Relaxed crystal structures

Rb2Zn3SiP4 (C222), relaxed in r2SCAN:
{"group": "C222", "cell": {"a": 5.601, "b": 14.405, "c": 5.585}, "sites": [["Rb", "4k", 0.25, 0.25, 0.2432], ["Zn", "2a", 0, 0, 0], ["Zn", "2b", 0, 0.5, 0], ["Zn", "2c", 0.5, 0, 0.5], ["Si", "2d", 0, 0, 0.5], ["P", "8l", 0.2317, 0.097, 0.7313]]}

RbZnAl2P3 (P42/mmc), relaxed in r2SCAN:
{"group": "P4_2/mmc", "cell": {"a": 6.77, "c": 6.818}, "sites": [["Rb", "2c", 0, 0.5, 0], ["Zn", "2e", 0, 0, 0.25], ["Al", "4k", 0.2418, 0.5, 0.5], ["P", "4j", 0.2499, 0, 0], ["P", "2f", 0.5, 0.5, 0.25]]}

RbCdIn2P3 (P42/mmc), relaxed in r2SCAN:
{"group": "P4_2/mmc", "cell": {"a": 7.319, "c": 7.314}, "sites": [["Rb", "2c", 0, 0.5, 0], ["Cd", "2e", 0, 0, 0.25], ["In", "4k", 0.2435, 0.5, 0.5], ["P", "4j", 0.2505, 0, 0], ["P", "2f", 0.5, 0.5, 0.25]]}

RbCaIn2P3 (P42/mmc), relaxed in r2SCAN:
{"group": "P4_2/mmc", "cell": {"a": 7.549, "c": 7.416}, "sites": [["Rb", "2c", 0, 0.5, 0], ["Ca", "2e", 0, 0, 0.25], ["In", "4k", 0.2453, 0.5, 0.5], ["P", "4j", 0.2668, 0, 0], ["P", "2f", 0.5, 0.5, 0.25]]}

RbCdTl2P3 (P42/mmc), relaxed in r2SCAN:
{"group": "P4_2/mmc", "cell": {"a": 7.446, "c": 7.419}, "sites": [["Rb", "2c", 0, 0.5, 0], ["Cd", "2e", 0, 0, 0.25], ["Tl", "4k", 0.2424, 0.5, 0.5], ["P", "4j", 0.2451, 0, 0], ["P", "2f", 0.5, 0.5, 0.25]]}

TlP (F-43m), relaxed in r2SCAN:
{"group": "F-43m", "cell": {"a": 6.045}, "sites": [["Tl", "4a", 0, 0, 0], ["P", "4c", 0.25, 0.25, 0.25]]}

RbCd2SnP3 (P42/mmc), relaxed in r2SCAN:
{"group": "P4_2/mmc", "cell": {"a": 7.356, "c": 7.228}, "sites": [["Rb", "2c", 0, 0.5, 0], ["Sn", "2e", 0, 0, 0.25], ["Cd", "4k", 0.2578, 0.5, 0.5], ["P", "4j", 0.2474, 0, 0], ["P", "2f", 0.5, 0.5, 0.25]]}

RbCd2SnP3 (Ama2), no spin, relaxed in r2SCAN:
{"group": "Ama2", "cell": {"a": 7.287, "b": 10.313, "c": 10.386}, "sites": [["Rb", "4b", 0.25, 0.2447, 0], ["Cd", "4a", 0, 0, 0.258], ["Cd", "4b", 0.25, 0.3708, 0.3762], ["Sn", "4b", 0.25, 0.1244, 0.6181], ["P", "4a", 0, 0, 0.7443], ["P", "4b", 0.25, 0.1232, 0.3789], ["P", "4b", 0.25, 0.3699, 0.6285]]}

RbCdIn2P3 (Ama2), relaxed in r2SCAN:
{"group": "Ama2", "cell": {"a": 7.313, "b": 10.316, "c": 10.382}, "sites": [["Rb", "4b", 0.25, 0.2576, 0], ["In", "4a", 0, 0, 0.2451], ["In", "4b", 0.25, 0.3788, 0.3744], ["Cd", "4b", 0.25, 0.1258, 0.6276], ["P", "4a", 0, 0, 0.7516], ["P", "4b", 0.25, 0.1253, 0.3727], ["P", "4b", 0.25, 0.3769, 0.6223]]}

RbZn4P3 (P4/mmm), relaxed in r2SCANh:
{"group": "P4/mmm", "cell": {"a": 4.037, "c": 10.136}, "sites": [["Rb", "1a", 0, 0, 0], ["P", "1b", 0, 0, 0.5], ["P", "2h", 0.5, 0.5, 0.2177], ["Zn", "4i", 0, 0.5, 0.3443]]}

RbCdIn2P3 (P63/mmc), relaxed in r2SCAN:
{"group": "P6_3/mmc", "cell": {"a": 4.273, "c": 23.995}, "sites": [["Rb", "2a", 0, 0, 0], ["In", "4f", "1/3", "2/3", 0.1388], ["Cd", "2d", "1/3", "2/3", 0.75], ["P", "4f", "1/3", "2/3", 0.6032], ["P", "2c", "1/3", "2/3", 0.25]]}

RbCdIn2P3 (P3m1), relaxed in r2SCAN:
{"group": "P3m1", "cell": {"a": 4.259, "c": 12.227}, "sites": [["Rb", "1a", 0, 0, 0], ["P", "1b", "1/3", "2/3", 0.2063], ["In", "1a", 0, 0, 0.2825], ["P", "1a", 0, 0, 0.4949], ["In", "1c", "2/3", "1/3", 0.5597], ["P", "1c", "2/3", "1/3", 0.7781], ["Cd", "1b", "1/3", "2/3", 0.7666]]}

RbCdIn2P3 (P3m1), relaxed in r2SCAN:
{"group": "P3m1", "cell": {"a": 4.278, "c": 11.976}, "sites": [["Rb", "1a", 0, 0, 0], ["P", "1b", "1/3", "2/3", 0.1968], ["In", "1c", "2/3", "1/3", 0.2696], ["P", "1c", "2/3", "1/3", 0.4878], ["In", "1b", "1/3", "2/3", 0.5546], ["P", "1b", "1/3", "2/3", 0.7768], ["Cd", "1c", "2/3", "1/3", 0.7588]]}

RbZnInP2 (C2/m), relaxed in r2SCAN:
{"group": "C2/m", "cell": {"a": 18.363, "b": 4.162, "c": 7.19, "beta": 113.36}, "sites": [["Rb", "4i", 0.2455, 0, 0.2531], ["Zn", "4i", 0.0687, 0, 0.4046], ["In", "4i", 0.4386, 0, 0.1174], ["P", "4i", 0.1091, 0, 0.7593], ["P", "4i", 0.404, 0, 0.7285]]}

RbZnIn2P3 (P3m1), relaxed in r2SCAN:
{"group": "P3m1", "cell": {"a": 4.134, "c": 12.111}, "sites": [["Rb", "1a", 0, 0, 0], ["P", "1b", "1/3", "2/3", 0.1958], ["In", "1c", "2/3", "1/3", 0.2729], ["P", "1c", "2/3", "1/3", 0.4879], ["In", "1b", "1/3", "2/3", 0.5585], ["P", "1b", "1/3", "2/3", 0.7761], ["Zn", "1c", "2/3", "1/3", 0.7645]]}
